Relaxed crystal structures

Mg3BeFe8O16 (P63mc), relaxed in r2SCAN:
{"group": "P6_3mc", "cell": {"a": 5.905, "c": 19.112}, "sites": [["Fe", "6c", 0.5019, 0.4981, 0], ["O", "2b", "1/3", "2/3", 0.0567], ["O", "6c", 0.8136, 0.1864, 0.0629], ["Be", "2b", "2/3", "1/3", 0.1028], ["Mg", "2a", 0, 0, 0.1081], ["Fe", "2b", "1/3", "2/3", 0.1555], ["O", "2b", "2/3", "1/3", 0.1858], ["O", "6c", 0.158, 0.842, 0.1856], ["Fe", "6c", 0.8322, 0.1678, 0.245], ["O", "2a", 0, 0, 0.3065], ["O", "6c", 0.5122, 0.4878, 0.3036], ["Mg", "2b", "1/3", "2/3", 0.3379], ["Mg", "2b", "2/3", "1/3", 0.3705], ["Fe", "2a", 0, 0, 0.4056], ["O", "2b", "1/3", "2/3", 0.4415], ["O", "6c", 0.8268, 0.1732, 0.4402]]}

Mg3Ni2Fe7O15F (R3m), relaxed in r2SCAN:
{"group": "R3m", "cell": {"a": 5.973, "c": 28.985}, "sites": [["Fe", "9b", 0.4981, 0.5019, 0], ["O", "3a", 0, 0, 0.3722], ["O", "9b", 0.8262, 0.1738, 0.0406], ["Fe", "3a", 0, 0, 0.0591], ["Ni", "3a", 0, 0, 0.7508], ["Mg", "3a", 0, 0, 0.4401], ["O", "3a", 0, 0, 0.1248], ["O", "9b", 0.5148, 0.4852, 0.1298], ["Fe", "9b", 0.8395, 0.1605, 0.1644], ["F", "3a", 0, 0, 0.8766], ["O", "9b", 0.1531, 0.8469, 0.2039], ["Mg", "3a", 0, 0, 0.5615], ["Ni", "3a", 0, 0, 0.2496], ["Mg", "3a", 0, 0, 0.9433], ["O", "3a", 0, 0, 0.6305], ["O", "9b", 0.8466, 0.1534, 0.2949]]}

Mg3Fe9O15N (R3m), relaxed in r2SCAN:
{"group": "R3m", "cell": {"a": 5.938, "c": 29.136}, "sites": [["Fe", "9b", 0.4972, 0.5028, 0], ["O", "3a", 0, 0, 0.3714], ["O", "9b", 0.8238, 0.1762, 0.0414], ["Fe", "3a", 0, 0, 0.0653], ["Fe", "3a", 0, 0, 0.7513], ["Mg", "3a", 0, 0, 0.4387], ["N", "3a", 0, 0, 0.1278], ["O", "9b", 0.5133, 0.4867, 0.1268], ["Fe", "9b", 0.8356, 0.1644, 0.1664], ["O", "3a", 0, 0, 0.8706], ["O", "9b", 0.1608, 0.8392, 0.207], ["Fe", "3a", 0, 0, 0.5625], ["Mg", "3a", 0, 0, 0.2513], ["Mg", "3a", 0, 0, 0.9382], ["O", "3a", 0, 0, 0.6281], ["O", "9b", 0.8446, 0.1554, 0.2956]]}

Mg3Fe9O15N (R3m), relaxed in HSE06:
{"group": "R3m", "cell": {"a": 5.946, "c": 29.145}, "sites": [["Fe", "9b", 0.4968, 0.5032, 0], ["O", "3a", 0, 0, 0.3713], ["O", "9b", 0.8227, 0.1773, 0.0413], ["Fe", "3a", 0, 0, 0.0654], ["Fe", "3a", 0, 0, 0.7515], ["Mg", "3a", 0, 0, 0.4388], ["N", "3a", 0, 0, 0.1284], ["O", "9b", 0.5138, 0.4862, 0.127], ["Fe", "9b", 0.8349, 0.1651, 0.1665], ["O", "3a", 0, 0, 0.8707], ["O", "9b", 0.1608, 0.8392, 0.2073], ["Fe", "3a", 0, 0, 0.5624], ["Mg", "3a", 0, 0, 0.2514], ["Mg", "3a", 0, 0, 0.9385], ["O", "3a", 0, 0, 0.6284], ["O", "9b", 0.8448, 0.1552, 0.2959]]}

Mg7Zn2Fe21O39N (Cm), relaxed in r2SCAN:
{"group": "Cm", "cell": {"a": 19.753, "b": 5.957, "c": 14.594, "beta": 119.48}, "sites": [["Fe", "2a", 0.996, 0, 0.999], ["Fe", "2a", 0.797, 0, 0.4474], ["Fe", "2a", 0.5964, 0, 0.6483], ["Zn", "2a", 0.798, 0, 0.197], ["Zn", "2a", 0.1987, 0, 0.0472], ["Mg", "2a", 0.5956, 0, 0.3964], ["Mg", "2a", 0.3967, 0, 0.6006], ["Mg", "2a", 0.1998, 0, 0.8031], ["Mg", "2a", -0.0036, 0, 0.2478], ["Mg", "2a", 0.3958, 0, 0.8481], ["Mg", "2a", 0.7005, 0, 0.925], ["Mg", "2a", 0.3961, 0, 0.2217], ["Fe", "4b", 0.6457, 0.2492, 0.2204], ["Fe", "4b", 0.4455, 0.2455, 0.4211], ["Fe", "4b", 0.2457, 0.25, 0.6241], ["Fe", "4b", 0.049, 0.251, 0.8257], ["Fe", "4b", 0.8487, 0.2475, 0.0251], ["Fe", "2a", 0.4939, 0, 0.1246], ["Fe", "2a", 0.2982, 0, 0.3219], ["Fe", "2a", 0.0969, 0, 0.5232], ["Fe", "2a", 0.8972, 0, 0.7249], ["Fe", "2a", 0.5984, 0, 0.0217], ["Fe", "2a", 0.1967, 0, 0.4239], ["Fe", "2a", -0.0033, 0, 0.6264], ["Fe", "2a", 0.804, 0, 0.8359], ["N", "2a", 0.8972, 0, 0.9727], ["O", "4b", 0.0516, 0.2613, 0.0775], ["O", "2a", -0.0042, 0, 0.8665], ["O", "4b", 0.8503, 0.2655, 0.2836], ["O", "2a", 0.6894, 0, 0.171], ["O", "2a", 0.8012, 0, 0.0672], ["O", "4b", 0.6496, 0.2705, 0.4782], ["O", "2a", 0.4903, 0, 0.3775], ["O", "2a", 0.5992, 0, 0.2638], ["O", "4b", 0.4506, 0.2714, 0.6798], ["O", "2a", 0.2877, 0, 0.5702], ["O", "2a", 0.397, 0, 0.4661], ["O", "4b", 0.2544, 0.2689, 0.8783], ["O", "2a", 0.0894, 0, 0.7718], ["O", "2a", 0.1955, 0, 0.6633], ["O", "4b", 0.1413, 0.2675, 0.9658], ["O", "2a", 0.3041, 0, 0.0719], ["O", "2a", 0.1985, 0, 0.1852], ["O", "4b", 0.9462, 0.2696, 0.1693], ["O", "2a", 0.1068, 0, 0.2769], ["O", "2a", -0.0031, 0, 0.3866], ["O", "4b", 0.7454, 0.2611, 0.3721], ["O", "2a", 0.9022, 0, 0.4785], ["O", "2a", 0.7946, 0, 0.5753], ["O", "4b", 0.5445, 0.2637, 0.5723], ["O", "2a", 0.6973, 0, 0.6666], ["O", "2a", 0.5936, 0, 0.7746], ["O", "4b", 0.3414, 0.2685, 0.7616], ["O", "2a", 0.5042, 0, 0.8736], ["O", "2a", 0.4001, 0, 0.9846]]}

Mg6CoFe17O31N (P1), relaxed in r2SCAN:
{"group": "P1", "cell": {"a": 8.416, "b": 8.418, "c": 8.409, "alpha": 90.05, "beta": 90.11, "gamma": 90.05}, "sites": [["Mg", "1a", 0, 0, 0], ["Mg", "1a", 0.2473, 0.2493, 0.2484], ["Mg", "1a", 0.7476, 0.7487, 0.2461], ["Mg", "1a", 0.7464, 0.2474, 0.7469], ["Mg", "1a", 0.2453, 0.748, 0.7486], ["Mg", "1a", 0.1224, 0.1239, 0.6231], ["Co", "1a", 0.623, 0.6233, 0.6234], ["Fe", "1a", 0.5021, 0.4965, 0.0051], ["Fe", "1a", 0.4994, 0.0013, 0.5011], ["Fe", "1a", 0.0018, 0.4994, 0.5005], ["Fe", "1a", 0.8755, 0.8767, 0.6232], ["Fe", "1a", 0.3783, 0.3769, 0.6248], ["Fe", "1a", 0.1225, 0.6216, 0.1231], ["Fe", "1a", 0.6217, 0.1319, 0.1222], ["Fe", "1a", 0.3753, 0.8739, 0.1229], ["Fe", "1a", 0.8654, 0.376, 0.1217], ["Fe", "1a", 0.8706, 0.6216, 0.8701], ["Fe", "1a", 0.3716, 0.1229, 0.8738], ["Fe", "1a", 0.6226, 0.8728, 0.8745], ["Fe", "1a", 0.1226, 0.3727, 0.8749], ["Fe", "1a", 0.3791, 0.6248, 0.3816], ["Fe", "1a", 0.8765, 0.1238, 0.3763], ["Fe", "1a", 0.1217, 0.8773, 0.3768], ["Fe", "1a", 0.6213, 0.3791, 0.3706], ["N", "1a", 0.6263, 0.3708, 0.1293], ["O", "1a", 0.8624, 0.8626, 0.8625], ["O", "1a", 0.8617, 0.135, 0.1359], ["O", "1a", 0.136, 0.8613, 0.1361], ["O", "1a", 0.1367, 0.1371, 0.8664], ["O", "1a", 0.3692, 0.3687, 0.8689], ["O", "1a", 0.3673, 0.6305, 0.1328], ["O", "1a", 0.6301, 0.6309, 0.8735], ["O", "1a", 0.3695, 0.869, 0.3712], ["O", "1a", 0.3732, 0.133, 0.6315], ["O", "1a", 0.6279, 0.8698, 0.6298], ["O", "1a", 0.6276, 0.13, 0.3691], ["O", "1a", 0.8692, 0.37, 0.3713], ["O", "1a", 0.8723, 0.6297, 0.6288], ["O", "1a", 0.133, 0.3736, 0.6318], ["O", "1a", 0.13, 0.6291, 0.3682], ["O", "1a", 0.3809, 0.3849, 0.3852], ["O", "1a", 0.3813, 0.1123, 0.1148], ["O", "1a", 0.113, 0.3844, 0.1144], ["O", "1a", 0.112, 0.1126, 0.3788], ["O", "1a", 0.8819, 0.8828, 0.382], ["O", "1a", 0.8847, 0.6153, 0.1134], ["O", "1a", 0.6123, 0.8842, 0.1138], ["O", "1a", 0.6135, 0.6153, 0.3796], ["O", "1a", 0.8831, 0.3828, 0.8808], ["O", "1a", 0.8781, 0.1123, 0.6114], ["O", "1a", 0.6135, 0.3824, 0.6129], ["O", "1a", 0.6126, 0.1124, 0.8829], ["O", "1a", 0.3818, 0.8824, 0.8832], ["O", "1a", 0.3788, 0.6139, 0.6156], ["O", "1a", 0.1118, 0.8797, 0.6117], ["O", "1a", 0.1135, 0.6136, 0.8852]]}

Mg7Cd2Fe21O39N (Cm), relaxed in r2SCAN:
{"group": "Cm", "cell": {"a": 19.896, "b": 5.993, "c": 14.705, "beta": 119.53}, "sites": [["Fe", "2a", 0.996, 0, 0.999], ["Fe", "2a", 0.7959, 0, 0.4558], ["Fe", "2a", 0.5939, 0, 0.6495], ["Cd", "2a", 0.7942, 0, 0.197], ["Cd", "2a", 0.1959, 0, 0.0518], ["Mg", "2a", 0.5955, 0, 0.4016], ["Mg", "2a", 0.3949, 0, 0.6041], ["Mg", "2a", 0.1962, 0, 0.8001], ["Mg", "2a", -0.0056, 0, 0.2522], ["Mg", "2a", 0.3914, 0, 0.8464], ["Mg", "2a", 0.6956, 0, 0.9199], ["Mg", "2a", 0.399, 0, 0.2286], ["Fe", "4b", 0.643, 0.2498, 0.2273], ["Fe", "4b", 0.4462, 0.2453, 0.4272], ["Fe", "4b", 0.2451, 0.2541, 0.6228], ["Fe", "4b", 0.0439, 0.2511, 0.824], ["Fe", "4b", 0.8469, 0.2523, 0.024], ["Fe", "2a", 0.492, 0, 0.1266], ["Fe", "2a", 0.299, 0, 0.3329], ["Fe", "2a", 0.0971, 0, 0.5282], ["Fe", "2a", 0.8895, 0, 0.7181], ["Fe", "2a", 0.5909, 0, 0.019], ["Fe", "2a", 0.1949, 0, 0.4274], ["Fe", "2a", -0.0059, 0, 0.6279], ["Fe", "2a", 0.7945, 0, 0.8259], ["O", "2a", 0.893, 0, 0.9691], ["O", "4b", 0.0475, 0.2569, 0.0781], ["O", "2a", -0.0054, 0, 0.8696], ["O", "4b", 0.8526, 0.28, 0.292], ["O", "2a", 0.6775, 0, 0.1694], ["O", "2a", 0.799, 0, 0.0564], ["O", "4b", 0.6471, 0.272, 0.4806], ["O", "2a", 0.4912, 0, 0.383], ["O", "2a", 0.5939, 0, 0.2655], ["O", "4b", 0.4488, 0.2717, 0.6822], ["O", "2a", 0.2861, 0, 0.5724], ["O", "2a", 0.3974, 0, 0.4728], ["O", "4b", 0.2528, 0.2668, 0.878], ["O", "2a", 0.0869, 0, 0.7742], ["O", "2a", 0.1939, 0, 0.664], ["O", "4b", 0.1349, 0.2829, 0.9614], ["O", "2a", 0.3102, 0, 0.0764], ["O", "2a", 0.1968, 0, 0.1988], ["O", "4b", 0.9441, 0.2659, 0.1684], ["O", "2a", 0.1032, 0, 0.2806], ["O", "2a", -0.0048, 0, 0.3902], ["O", "4b", 0.7422, 0.2594, 0.3751], ["O", "2a", 0.9017, 0, 0.4823], ["N", "2a", 0.7925, 0, 0.5768], ["O", "4b", 0.5434, 0.2645, 0.5758], ["O", "2a", 0.6964, 0, 0.6734], ["O", "2a", 0.5898, 0, 0.7736], ["O", "4b", 0.3389, 0.2707, 0.765], ["O", "2a", 0.4987, 0, 0.8724], ["O", "2a", 0.3992, 0, 0.9847]]}

Mg6ZnFe17O31N (P1), relaxed in r2SCAN:
{"group": "P1", "cell": {"a": 8.414, "b": 8.417, "c": 8.407, "alpha": 89.94, "beta": 89.93, "gamma": 89.94}, "sites": [["Zn", "1a", 0.0014, 0.0012, 0.0008], ["Mg", "1a", 0.246, 0.2482, 0.2471], ["Mg", "1a", 0.7468, 0.7488, 0.2472], ["Mg", "1a", 0.7465, 0.2481, 0.7467], ["Mg", "1a", 0.2466, 0.7481, 0.7476], ["Mg", "1a", 0.1224, 0.1238, 0.6232], ["Mg", "1a", 0.6228, 0.6223, 0.6233], ["Fe", "1a", 0.5036, 0.497, 0.0034], ["Fe", "1a", 0.5001, -0.0003, 0.5017], ["Fe", "1a", 0.0001, 0.4997, 0.5019], ["Fe", "1a", 0.8761, 0.8777, 0.6241], ["Fe", "1a", 0.3786, 0.3765, 0.624], ["Fe", "1a", 0.1227, 0.6216, 0.1234], ["Fe", "1a", 0.6217, 0.132, 0.1224], ["Fe", "1a", 0.3756, 0.8746, 0.1227], ["Fe", "1a", 0.8655, 0.3756, 0.1214], ["Fe", "1a", 0.8739, 0.624, 0.8732], ["Fe", "1a", 0.3726, 0.1225, 0.8733], ["Fe", "1a", 0.6239, 0.874, 0.8754], ["Fe", "1a", 0.1225, 0.3728, 0.8747], ["Fe", "1a", 0.3768, 0.6229, 0.3794], ["Fe", "1a", 0.8762, 0.1236, 0.377], ["Fe", "1a", 0.1214, 0.8781, 0.3771], ["Fe", "1a", 0.6208, 0.3792, 0.3707], ["N", "1a", 0.6268, 0.3707, 0.1287], ["O", "1a", 0.8647, 0.8648, 0.8647], ["O", "1a", 0.8625, 0.1349, 0.1358], ["O", "1a", 0.136, 0.8616, 0.136], ["O", "1a", 0.1369, 0.1371, 0.8669], ["O", "1a", 0.3695, 0.3689, 0.8685], ["O", "1a", 0.3673, 0.6303, 0.1322], ["O", "1a", 0.6331, 0.6327, 0.8726], ["O", "1a", 0.3694, 0.869, 0.371], ["O", "1a", 0.3726, 0.1318, 0.6315], ["O", "1a", 0.6307, 0.8716, 0.6324], ["O", "1a", 0.6276, 0.129, 0.3685], ["O", "1a", 0.8691, 0.3705, 0.3715], ["O", "1a", 0.872, 0.6314, 0.6319], ["O", "1a", 0.1323, 0.3735, 0.6323], ["O", "1a", 0.1294, 0.6287, 0.3682], ["O", "1a", 0.3796, 0.3834, 0.3838], ["O", "1a", 0.3814, 0.1123, 0.1142], ["O", "1a", 0.1127, 0.3849, 0.114], ["O", "1a", 0.1115, 0.1125, 0.3789], ["O", "1a", 0.8818, 0.8828, 0.3827], ["O", "1a", 0.8849, 0.6157, 0.1142], ["O", "1a", 0.6123, 0.8846, 0.1143], ["O", "1a", 0.611, 0.6148, 0.3801], ["O", "1a", 0.8834, 0.3839, 0.8809], ["O", "1a", 0.8789, 0.1131, 0.6115], ["O", "1a", 0.6118, 0.38, 0.6109], ["O", "1a", 0.6129, 0.1131, 0.8835], ["O", "1a", 0.3827, 0.8822, 0.8831], ["O", "1a", 0.3793, 0.6131, 0.6131], ["O", "1a", 0.1123, 0.8799, 0.6115], ["O", "1a", 0.1145, 0.6142, 0.8854]]}

Mg7Zn2Fe21O39N (P1), relaxed in r2SCAN:
{"group": "P1", "cell": {"a": 10.316, "b": 5.96, "c": 14.59, "alpha": 90.06, "beta": 118.18, "gamma": 73.19}, "sites": [["Fe", "1a", 0, 0, 0], ["Fe", "1a", 0.5978, 0.2025, 0.449], ["Fe", "1a", 0.197, 0.4029, 0.6524], ["Zn", "1a", 0.5989, 0.2, 0.1964], ["Zn", "1a", 0.4037, 0.8015, 0.0509], ["Mg", "1a", 0.1948, 0.4036, 0.3975], ["Mg", "1a", 0.7983, 0.6023, 0.6015], ["Mg", "1a", 0.4, 0.8001, 0.8022], ["Mg", "1a", -0.003, 0.0047, 0.2496], ["Mg", "1a", 0.7971, 0.605, 0.8503], ["Mg", "1a", 0.7981, 0.5995, 0.2239], ["Mg", "1a", 0.7018, 0.4003, 0.0269], ["Fe", "1a", 0.6971, 0.8916, 0.0295], ["Fe", "1a", 0.4033, 0.3033, 0.9238], ["Fe", "1a", 0.2964, 0.602, 0.2226], ["Fe", "1a", 0.2964, 0.1045, 0.2229], ["Fe", "1a", 0.8957, 0.7991, 0.4226], ["Fe", "1a", 0.8957, 0.3071, 0.4225], ["Fe", "1a", 0.4962, 0.0038, 0.6245], ["Fe", "1a", 0.4964, 0.5032, 0.6248], ["Fe", "1a", 0.1047, 0.2087, 0.8231], ["Fe", "1a", 0.1044, 0.6905, 0.823], ["Fe", "1a", -0.0117, 0.5046, 0.1251], ["Fe", "1a", 0.6013, 0.7001, 0.3228], ["Fe", "1a", 0.1971, 0.9026, 0.5254], ["Fe", "1a", 0.8032, 0.1004, 0.7297], ["Fe", "1a", 0.199, 0.4019, 0.0223], ["Fe", "1a", 0.3969, 0.8026, 0.4254], ["Fe", "1a", -0.0033, 0.0031, 0.6268], ["Fe", "1a", 0.6029, 0.2008, 0.8297], ["N", "1a", 0.1965, 0.403, 0.7759], ["O", "1a", 0.7921, 0.1044, 0.9683], ["O", "1a", 0.1065, 0.2068, 0.0774], ["O", "1a", 0.1071, 0.6889, 0.0779], ["O", "1a", -0.0044, 0.0035, 0.8695], ["O", "1a", 0.7038, 0.4129, 0.2838], ["O", "1a", 0.7043, 0.8835, 0.2843], ["O", "1a", 0.3814, 0.3103, 0.1716], ["O", "1a", 0.5978, 0.1947, 0.0628], ["O", "1a", 0.3035, 0.6197, 0.4795], ["O", "1a", 0.3033, 0.0793, 0.4794], ["O", "1a", 0.9844, 0.5089, 0.3785], ["O", "1a", 0.2019, 0.4014, 0.2642], ["O", "1a", 0.9033, 0.8221, 0.681], ["O", "1a", 0.9033, 0.2778, 0.681], ["O", "1a", 0.5804, 0.7112, 0.5714], ["O", "1a", 0.7972, 0.6022, 0.4665], ["O", "1a", 0.5113, 0.016, 0.8799], ["O", "1a", 0.5071, 0.4743, 0.8776], ["O", "1a", 0.1817, 0.9107, 0.7729], ["O", "1a", 0.3964, 0.8036, 0.6647], ["O", "1a", 0.2904, 0.1256, 0.9684], ["O", "1a", 0.2911, 0.5882, 0.9691], ["O", "1a", 0.6127, 0.6985, 0.0756], ["O", "1a", 0.4001, 0.8015, 0.1867], ["O", "1a", 0.8995, 0.3222, 0.1713], ["O", "1a", 0.8945, 0.7881, 0.1689], ["O", "1a", 0.2173, 0.8927, 0.2779], ["O", "1a", -0.0025, 0.0021, 0.3874], ["O", "1a", 0.494, 0.515, 0.3729], ["O", "1a", 0.4938, 0.9937, 0.3729], ["O", "1a", 0.8071, 0.0976, 0.4791], ["O", "1a", 0.5933, 0.2051, 0.577], ["O", "1a", 0.092, 0.7205, 0.5729], ["O", "1a", 0.0919, 0.1902, 0.5728], ["O", "1a", 0.4038, 0.2994, 0.6711], ["O", "1a", 0.6867, 0.928, 0.7643], ["O", "1a", 0.6873, 0.3898, 0.7649], ["O", "1a", 0.0139, 0.4951, 0.8764], ["O", "1a", 0.803, 0.6072, 0.9855]]}

Mg6CoFe16CrO31N (P1), relaxed in r2SCAN:
{"group": "P1", "cell": {"a": 8.406, "b": 8.411, "c": 8.403, "alpha": 90.07, "beta": 90.1, "gamma": 90.06}, "sites": [["Mg", "1a", 0, 0, 0], ["Mg", "1a", 0.2472, 0.2507, 0.2482], ["Mg", "1a", 0.7485, 0.7491, 0.2453], ["Mg", "1a", 0.7467, 0.2484, 0.7473], ["Mg", "1a", 0.245, 0.7484, 0.7492], ["Mg", "1a", 0.1225, 0.1247, 0.6232], ["Co", "1a", 0.6233, 0.6242, 0.6235], ["Cr", "1a", 0.1225, 0.6228, 0.1227], ["Fe", "1a", 0.5019, 0.4967, 0.0051], ["Fe", "1a", 0.4993, 0.0019, 0.5009], ["Fe", "1a", 0.0017, 0.4996, 0.4998], ["Fe", "1a", 0.8757, 0.8778, 0.6233], ["Fe", "1a", 0.3779, 0.3774, 0.6245], ["Fe", "1a", 0.6217, 0.1324, 0.1224], ["Fe", "1a", 0.3744, 0.8734, 0.1227], ["Fe", "1a", 0.866, 0.3776, 0.122], ["Fe", "1a", 0.8713, 0.6226, 0.8703], ["Fe", "1a", 0.3715, 0.1233, 0.874], ["Fe", "1a", 0.6223, 0.8731, 0.8744], ["Fe", "1a", 0.1232, 0.3743, 0.877], ["Fe", "1a", 0.3786, 0.6256, 0.381], ["Fe", "1a", 0.8765, 0.124, 0.3759], ["Fe", "1a", 0.1216, 0.877, 0.376], ["Fe", "1a", 0.6215, 0.3802, 0.371], ["N", "1a", 0.6267, 0.3717, 0.1296], ["O", "1a", 0.8624, 0.8632, 0.8625], ["O", "1a", 0.8622, 0.1358, 0.1358], ["O", "1a", 0.1346, 0.8579, 0.1354], ["O", "1a", 0.1365, 0.1381, 0.867], ["O", "1a", 0.3693, 0.3695, 0.8691], ["O", "1a", 0.3637, 0.6311, 0.1336], ["O", "1a", 0.6306, 0.6316, 0.8751], ["O", "1a", 0.3692, 0.8699, 0.3709], ["O", "1a", 0.3731, 0.1338, 0.6315], ["O", "1a", 0.628, 0.8705, 0.6297], ["O", "1a", 0.6277, 0.1307, 0.369], ["O", "1a", 0.8695, 0.3707, 0.3714], ["O", "1a", 0.8727, 0.6301, 0.6287], ["O", "1a", 0.1331, 0.3751, 0.6321], ["O", "1a", 0.1309, 0.6304, 0.3654], ["O", "1a", 0.381, 0.3854, 0.3853], ["O", "1a", 0.3806, 0.1127, 0.1149], ["O", "1a", 0.1136, 0.389, 0.1151], ["O", "1a", 0.1121, 0.113, 0.3781], ["O", "1a", 0.8816, 0.8833, 0.382], ["O", "1a", 0.8898, 0.6165, 0.114], ["O", "1a", 0.6122, 0.8844, 0.1139], ["O", "1a", 0.6133, 0.6161, 0.3784], ["O", "1a", 0.8837, 0.3842, 0.8814], ["O", "1a", 0.8783, 0.1133, 0.6115], ["O", "1a", 0.6136, 0.3832, 0.6133], ["O", "1a", 0.6126, 0.1132, 0.8831], ["O", "1a", 0.3815, 0.8829, 0.883], ["O", "1a", 0.379, 0.6148, 0.6158], ["O", "1a", 0.1117, 0.88, 0.6119], ["O", "1a", 0.114, 0.6155, 0.8899]]}
